Relaxed crystal structures

LiNbRhGa (F-43m), relaxed in r2SCAN+rVV10:
{"group": "F-43m", "cell": {"a": 6.083}, "sites": [["Ga", "4a", 0, 0, 0], ["Nb", "4b", 0.5, 0.5, 0.5], ["Rh", "4c", 0.25, 0.25, 0.25], ["Li", "4d", 0.75, 0.75, 0.75]]}

LiVRhGa (F-43m), relaxed in r2SCAN+rVV10:
{"group": "F-43m", "cell": {"a": 5.907}, "sites": [["Ga", "4a", 0, 0, 0], ["V", "4b", 0.5, 0.5, 0.5], ["Rh", "4c", 0.25, 0.25, 0.25], ["Li", "4d", 0.75, 0.75, 0.75]]}

LiTiNiGa (F-43m), relaxed in r2SCAN+rVV10:
{"group": "F-43m", "cell": {"a": 5.835}, "sites": [["Ga", "4a", 0, 0, 0], ["Ti", "4b", 0.5, 0.5, 0.5], ["Ni", "4c", 0.25, 0.25, 0.25], ["Li", "4d", 0.75, 0.75, 0.75]]}

MgTiRhGa (F-43m), relaxed in r2SCAN+rVV10:
{"group": "F-43m", "cell": {"a": 6.185}, "sites": [["Ga", "4a", 0, 0, 0], ["Ti", "4b", 0.5, 0.5, 0.5], ["Rh", "4c", 0.25, 0.25, 0.25], ["Mg", "4d", 0.75, 0.75, 0.75]]}

LiVIrGa (F-43m), relaxed in r2SCAN+rVV10:
{"group": "F-43m", "cell": {"a": 5.928}, "sites": [["Ga", "4a", 0, 0, 0], ["V", "4b", 0.5, 0.5, 0.5], ["Ir", "4c", 0.25, 0.25, 0.25], ["Li", "4d", 0.75, 0.75, 0.75]]}
